Relaxed structures: R-3c Ga2O3(0001) on P-3m1 HfSe2(0001)

4 cells of Ga2O3(0001) on 7 of HfSe2(0001), with [1-210] along [5-4-10]; the film is strained by −0.4% and −0.4% in the plane and +0.3% along its normal. The learned potential PET-MAD placed the film on the substrate, for up to three pairs of terminations. DFT then relaxed up to 6 Å on each side of the interface, with the rest of the substrate held and the rest of the film rigid, and the same atoms of each slab alone.

The interface (64 Ga, 28 Hf, 96 O and 56 Se atoms), relaxed in r2SCAN+rVV10:
244
Lattice="-1.8774 9.7552 0 -7.5095 -6.5034 0 0 0 53.76" pbc="T T F"
Se -7.512 -2.169 6.605
Se -3.757 -2.169 6.605
Se -5.635 1.083 6.605
Se -1.88 1.083 6.605
Se -7.512 4.334 6.605
Se -3.757 4.334 6.605
Se -1.88 7.586 6.605
Hf -5.636 -3.258 8.159
Hf -7.514 -0.006 8.159
Hf -3.759 -0.006 8.159
Hf -5.636 3.245 8.159
Hf -1.882 3.245 8.159
Hf -3.759 6.497 8.159
Hf -1.882 9.749 8.159
Se -7.511 -4.334 9.71
Se -5.634 -1.082 9.71
Se -1.879 -1.082 9.71
Se -7.511 2.17 9.71
Se -3.756 2.17 9.71
Se -5.634 5.422 9.71
Se -1.879 5.422 9.71
Se -7.51 -2.168 12.816
Se -3.755 -2.168 12.816
Se -5.632 1.084 12.816
Se -1.877 1.084 12.816
Se -7.51 4.336 12.816
Se -3.755 4.336 12.816
Se -1.877 7.587 12.816
Hf -5.632 -3.252 14.371
Hf -7.51 0 14.371
Hf -3.755 0 14.371
Hf 0 0 14.371
Hf -5.632 3.252 14.371
Hf -1.877 3.252 14.371
Hf -3.755 6.503 14.371
Se -7.51 -4.336 15.926
Se -5.632 -1.084 15.926
Se -1.877 -1.084 15.926
Se -7.51 2.168 15.926
Se -3.755 2.168 15.926
Se -5.632 5.42 15.926
Se -1.877 5.42 15.926
Se -7.51 -2.168 19.006
Se -3.755 -2.168 19.006
Se -5.632 1.084 19.006
Se -1.877 1.084 19.006
Se -7.51 4.336 19.006
Se -3.755 4.336 19.006
Se -1.877 7.587 19.006
Hf -5.632 -3.252 20.561
Hf -7.51 0 20.561
Hf -3.755 0 20.561
Hf 0 0 20.561
Hf -5.632 3.252 20.561
Hf -1.877 3.252 20.561
Hf -3.755 6.503 20.561
Se -7.51 -4.336 22.116
Se -5.632 -1.084 22.116
Se -1.877 -1.084 22.116
Se -7.51 2.168 22.116
Se -3.755 2.168 22.116
Se -5.632 5.42 22.116
Se -1.877 5.42 22.116
Se -7.498 -2.162 25.189
Se -3.778 -2.152 25.225
Se -5.62 1.093 25.229
Se -1.894 1.063 25.23
Se -7.52 4.338 25.212
Se -3.771 4.314 25.19
Se -1.899 7.604 25.191
Hf -7.546 0.014 26.744
Hf -1.855 3.271 26.738
Hf -3.761 6.468 26.739
Hf -7.505 -6.499 26.784
Hf -5.642 -3.265 26.784
Hf -3.768 -0.004 26.79
Hf -5.657 3.263 26.783
Se -7.524 -4.328 28.324
Se -5.67 -1.073 28.329
Se -1.88 -1.119 28.331
Se -7.52 2.162 28.325
Se -3.733 2.192 28.331
Se -5.632 5.421 28.323
Se -1.887 5.421 28.305
Ga -2.953 2.713 31.044
Ga -6.664 -0.532 31.1
Ga -3.868 7.635 31.063
Ga -7.626 4.356 31.205
O -6.019 -3.649 31.286
O -8.052 -1.632 31.266
O -5.022 -1.157 31.347
O -2.272 -0.387 31.34
O -6.956 1.21 31.294
O -4.314 1.609 31.346
O -1.3 2.099 31.287
O -9.004 3.242 31.283
O -5.972 3.718 31.283
O -3.207 4.464 31.263
O -5.229 6.511 31.291
O -2.227 6.976 31.265
Ga -7.634 -3.228 32.18
Ga -3.867 0.022 32.246
Ga -8.567 1.637 32.183
Ga -4.798 4.901 32.178
Ga -1.058 0.566 32.549
Ga -1.994 5.437 32.515
Ga -4.803 -2.689 32.553
Ga -5.745 2.186 32.553
O -7.336 -4.746 33.519
O -6.464 -2.235 33.536
O -8.285 0.132 33.521
O -7.397 2.655 33.519
O -4.527 3.396 33.537
O -1.561 3.787 33.522
O -6.263 5.406 33.522
O -3.638 5.895 33.519
O -2.496 8.659 33.539
O -3.594 -1.495 33.567
O -5.322 0.534 33.563
O -2.695 1.018 33.566
Ga -6.693 -0.521 34.389
Ga -2.927 2.735 34.384
Ga -7.624 4.357 34.4
Ga -3.867 7.602 34.385
Ga -7.623 -3.224 34.945
Ga -8.568 1.645 34.945
Ga -4.803 4.893 34.944
Ga -3.869 0.021 34.979
O -6.038 -3.916 35.78
O -7.825 -1.511 35.783
O -5.262 -1.01 35.794
O -2.28 -0.669 35.794
O -6.984 0.964 35.783
O -4.068 1.742 35.795
O -1.494 2.246 35.783
O -8.763 3.362 35.782
O -6.195 3.871 35.784
O -3.218 4.212 35.782
O -5.009 6.606 35.782
O -2.442 7.117 35.781
Ga -4.809 -2.689 36.605
Ga -1.054 0.563 36.605
Ga -5.747 2.189 36.605
Ga -1.993 5.441 36.605
Ga -6.686 -0.521 37.19
Ga -2.932 2.73 37.19
Ga -7.625 4.356 37.19
Ga -3.87 7.608 37.19
O -7.424 -4.953 38.02
O -6.234 -2.195 38.02
O -3.669 -1.701 38.02
O -8.363 -0.075 38.02
O -5.462 0.708 38.019
O -2.479 1.056 38.02
O -7.172 2.682 38.02
O -4.608 3.177 38.02
O -1.708 3.96 38.019
O -6.401 5.586 38.019
O -3.417 5.934 38.02
O -2.646 8.837 38.019
Ga -7.625 -3.23 38.849
Ga -3.87 0.022 38.849
Ga -8.564 1.647 38.849
Ga -4.809 4.899 38.849
Ga -4.809 -2.689 39.434
Ga -1.054 0.563 39.434
Ga -5.747 2.189 39.434
Ga -1.993 5.441 39.434
O -6.201 -3.724 40.264
O -7.91 -1.751 40.263
O -5.009 -0.965 40.263
O -2.446 -0.472 40.264
O -7.139 1.154 40.264
O -4.155 1.501 40.263
O -1.254 2.286 40.263
O -8.849 3.127 40.263
O -5.948 3.912 40.263
O -3.385 4.406 40.264
O -5.094 6.379 40.263
O -2.193 7.164 40.263
Ga -6.686 -0.521 41.093
Ga -2.931 2.731 41.093
Ga -7.625 4.357 41.093
Ga -3.87 7.608 41.093
Ga -7.625 -3.231 41.678
Ga -3.87 0.021 41.678
Ga -8.564 1.647 41.678
Ga -4.809 4.898 41.678
O -7.172 -4.905 42.508
O -6.401 -2.002 42.507
O -3.417 -1.653 42.508
O -8.111 -0.028 42.508
O -5.547 0.467 42.508
O -2.646 1.25 42.507
O -7.34 2.876 42.507
O -4.356 3.224 42.508
O -1.792 3.719 42.508
O -6.486 5.344 42.508
O -3.585 6.128 42.507
O -2.731 8.596 42.508
Ga -4.809 -2.687 43.346
Ga -1.054 0.565 43.346
Ga -5.748 2.19 43.346
Ga -1.993 5.442 43.346
Ga -6.686 -0.521 43.904
Ga -2.931 2.731 43.904
Ga -7.625 4.357 43.904
Ga -3.87 7.609 43.904
O -5.973 -3.69 44.765
O -8.051 -1.571 44.764
O -5.093 -1.178 44.764
O -2.218 -0.439 44.765
O -6.912 1.187 44.765
O -4.296 1.681 44.764
O -1.338 2.073 44.764
O -8.989 3.307 44.764
O -6.032 3.699 44.764
O -3.157 4.439 44.765
O -5.235 6.558 44.764
O -2.277 6.951 44.764
Ga -7.625 -3.23 45.764
Ga -3.87 0.022 45.764
Ga -8.563 1.648 45.764
Ga -4.809 4.9 45.764
Ga -4.808 -2.687 46.114
Ga -1.053 0.564 46.114
Ga -5.747 2.19 46.114
Ga -1.992 5.442 46.114
O -7.393 -4.761 47.01
O -6.415 -2.265 47.009
O -3.638 -1.509 47.01
O -8.332 0.117 47.01
O -5.311 0.589 47.012
O -2.66 0.987 47.009
O -7.353 2.613 47.009
O -4.577 3.369 47.01
O -1.557 3.841 47.012
O -6.25 5.467 47.012
O -3.598 5.865 47.009
O -2.495 8.718 47.012
Ga -6.685 -0.52 47.154
Ga -2.93 2.732 47.154
Ga -7.623 4.357 47.154
Ga -3.869 7.609 47.154

The strained slab of R-3c Ga2O3(0001) alone (64 Ga and 96 O atoms), relaxed in r2SCAN+rVV10:
160
Lattice="-1.8774 9.7552 0 -7.5095 -6.5034 0 0 0 30.24" pbc="T T F"
Ga -6.686 -0.521 7.156
Ga -2.931 2.731 7.156
Ga -7.625 4.357 7.156
Ga -3.87 7.609 7.156
O -6.021 -3.653 7.259
O -8.062 -1.63 7.258
O -5.038 -1.157 7.258
O -2.266 -0.401 7.258
O -6.96 1.225 7.258
O -4.307 1.622 7.259
O -1.283 2.095 7.259
O -9 3.247 7.258
O -5.977 3.72 7.258
O -3.205 4.476 7.259
O -5.245 6.499 7.258
O -2.222 6.972 7.259
Ga -7.625 -3.231 8.153
Ga -3.87 0.021 8.153
Ga -8.564 1.647 8.153
Ga -4.809 4.899 8.153
Ga -4.809 -2.689 8.503
Ga -1.054 0.563 8.503
Ga -5.748 2.189 8.503
Ga -1.993 5.441 8.503
O -7.338 -4.742 9.501
O -6.46 -2.226 9.501
O -3.583 -1.491 9.501
O -8.277 0.135 9.501
O -5.323 0.529 9.501
O -2.705 1.025 9.501
O -7.398 2.651 9.501
O -4.522 3.387 9.501
O -1.568 3.78 9.501
O -6.262 5.406 9.501
O -3.643 5.903 9.501
O -2.507 8.658 9.501
Ga -6.686 -0.521 10.372
Ga -2.932 2.731 10.372
Ga -7.625 4.357 10.372
Ga -3.87 7.609 10.372
Ga -7.625 -3.23 10.917
Ga -3.871 0.021 10.916
Ga -8.564 1.647 10.917
Ga -4.809 4.899 10.916
O -6.04 -3.916 11.759
O -7.825 -1.515 11.758
O -5.256 -1.009 11.759
O -2.286 -0.664 11.759
O -6.979 0.962 11.759
O -4.07 1.737 11.758
O -1.502 2.243 11.758
O -8.763 3.362 11.759
O -6.195 3.869 11.758
O -3.224 4.214 11.759
O -5.008 6.614 11.759
O -2.44 7.12 11.758
Ga -4.809 -2.688 12.582
Ga -1.054 0.563 12.582
Ga -5.748 2.189 12.582
Ga -1.993 5.441 12.582
Ga -6.687 -0.521 13.167
Ga -2.932 2.731 13.167
Ga -7.626 4.357 13.167
Ga -3.871 7.609 13.167
O -7.425 -4.952 13.996
O -6.234 -2.195 13.997
O -3.67 -1.7 13.996
O -8.364 -0.075 13.996
O -5.463 0.709 13.996
O -2.479 1.057 13.997
O -7.173 2.683 13.997
O -4.609 3.177 13.996
O -1.708 3.96 13.996
O -6.402 5.586 13.996
O -3.418 5.934 13.997
O -2.647 8.838 13.996
Ga -7.626 -3.23 14.826
Ga -3.871 0.022 14.826
Ga -8.564 1.648 14.826
Ga -4.809 4.9 14.826
Ga -4.809 -2.688 15.411
Ga -1.054 0.564 15.411
Ga -5.748 2.189 15.411
Ga -1.993 5.441 15.411
O -6.201 -3.723 16.24
O -7.911 -1.75 16.24
O -5.009 -0.965 16.24
O -2.446 -0.472 16.24
O -7.14 1.154 16.24
O -4.156 1.502 16.24
O -1.255 2.287 16.24
O -8.849 3.127 16.24
O -5.948 3.913 16.24
O -3.385 4.406 16.24
O -5.094 6.379 16.24
O -2.193 7.164 16.24
Ga -6.687 -0.52 17.07
Ga -2.932 2.731 17.07
Ga -7.625 4.357 17.07
Ga -3.87 7.609 17.07
Ga -7.626 -3.23 17.655
Ga -3.871 0.021 17.655
Ga -8.565 1.647 17.655
Ga -4.81 4.899 17.655
O -7.173 -4.905 18.485
O -6.402 -2.001 18.484
O -3.418 -1.653 18.485
O -8.111 -0.027 18.485
O -5.547 0.467 18.485
O -2.647 1.25 18.484
O -7.34 2.876 18.484
O -4.357 3.225 18.485
O -1.793 3.719 18.485
O -6.486 5.345 18.485
O -3.586 6.128 18.484
O -2.731 8.597 18.485
Ga -4.81 -2.687 19.322
Ga -1.055 0.565 19.322
Ga -5.748 2.191 19.322
Ga -1.994 5.443 19.322
Ga -6.687 -0.52 19.881
Ga -2.932 2.732 19.881
Ga -7.625 4.358 19.881
Ga -3.871 7.609 19.881
O -5.973 -3.69 20.742
O -8.051 -1.571 20.741
O -5.094 -1.178 20.741
O -2.219 -0.438 20.742
O -6.912 1.188 20.742
O -4.297 1.681 20.741
O -1.339 2.074 20.741
O -8.99 3.307 20.741
O -6.032 3.7 20.741
O -3.157 4.439 20.742
O -5.235 6.559 20.741
O -2.277 6.951 20.741
Ga -7.625 -3.229 21.741
Ga -3.871 0.022 21.741
Ga -8.564 1.648 21.741
Ga -4.809 4.9 21.741
Ga -4.809 -2.687 22.091
Ga -1.054 0.565 22.091
Ga -5.747 2.191 22.091
Ga -1.993 5.442 22.091
O -7.393 -4.76 22.987
O -6.415 -2.264 22.986
O -3.639 -1.508 22.987
O -8.332 0.118 22.987
O -5.312 0.59 22.989
O -2.66 0.988 22.986
O -7.354 2.613 22.986
O -4.577 3.369 22.987
O -1.557 3.841 22.989
O -6.251 5.467 22.989
O -3.599 5.865 22.986
O -2.496 8.719 22.989
Ga -6.685 -0.52 23.13
Ga -2.93 2.732 23.13
Ga -7.624 4.358 23.13
Ga -3.869 7.61 23.13
